Relaxed crystal structures

Er3CuAu2Al3 (P-62m), relaxed in r2SCAN:
{"group": "P-62m", "cell": {"a": 7.139, "c": 4.001}, "sites": [["Er", "3f", 0.4075, 0, 0], ["Cu", "1a", 0, 0, 0], ["Au", "2d", "1/3", "2/3", 0.5], ["Al", "3g", 0.7709, 0, 0.5]]}

Er3Pd2CuIn3 (P-62m), relaxed in r2SCAN:
{"group": "P-62m", "cell": {"a": 7.681, "c": 3.657}, "sites": [["Er", "3f", 0.4089, 0, 0], ["Pd", "2d", "1/3", "2/3", 0.5], ["Cu", "1a", 0, 0, 0], ["In", "3g", 0.7441, 0, 0.5]]}

Er3CuAl3Ge2 (P-62m), relaxed in r2SCAN:
{"group": "P-62m", "cell": {"a": 6.918, "c": 4.121}, "sites": [["Er", "3f", 0.4026, 0, 0], ["Cu", "1a", 0, 0, 0], ["Al", "3g", 0.7682, 0, 0.5], ["Ge", "2d", "1/3", "2/3", 0.5]]}

Er3CuGa2Al3 (P-62m), relaxed in r2SCAN:
{"group": "P-62m", "cell": {"a": 6.869, "c": 4.207}, "sites": [["Er", "3f", 0.4114, 0, 0], ["Cu", "1a", 0, 0, 0], ["Al", "3g", 0.7646, 0, 0.5], ["Ga", "2d", "1/3", "2/3", 0.5]]}

Er3CuAl3Ge2 (P-62m), relaxed in PBEsol:
{"group": "P-62m", "cell": {"a": 6.879, "c": 4.089}, "sites": [["Er", "3f", 0.4033, 0, 0], ["Cu", "1a", 0, 0, 0], ["Al", "3g", 0.7668, 0, 0.5], ["Ge", "2d", "1/3", "2/3", 0.5]]}

Er3CuAl3Si2 (P-62m), relaxed in r2SCAN:
{"group": "P-62m", "cell": {"a": 6.837, "c": 4.122}, "sites": [["Er", "3f", 0.4061, 0, 0], ["Cu", "1a", 0, 0, 0], ["Al", "3g", 0.7633, 0, 0.5], ["Si", "2d", "1/3", "2/3", 0.5]]}

Er3CuAl3Si2 (P-62m), relaxed in LDA:
{"group": "P-62m", "cell": {"a": 6.732, "c": 4.048}, "sites": [["Er", "3f", 0.4059, 0, 0], ["Cu", "1a", 0, 0, 0], ["Al", "3g", 0.7619, 0, 0.5], ["Si", "2d", "1/3", "2/3", 0.5]]}

Sc3CuAl3Ge2 (P-62m), relaxed in r2SCAN:
{"group": "P-62m", "cell": {"a": 6.717, "c": 3.954}, "sites": [["Sc", "3f", 0.4039, 0, 0], ["Cu", "1a", 0, 0, 0], ["Al", "3g", 0.7633, 0, 0.5], ["Ge", "2d", "1/3", "2/3", 0.5]]}

Er3CuAl3Sn2 (P-62m), relaxed in r2SCAN:
{"group": "P-62m", "cell": {"a": 7.216, "c": 4.224}, "sites": [["Er", "3f", 0.386, 0, 0], ["Cu", "1a", 0, 0, 0], ["Al", "3g", 0.7775, 0, 0.5], ["Sn", "2d", "1/3", "2/3", 0.5]]}
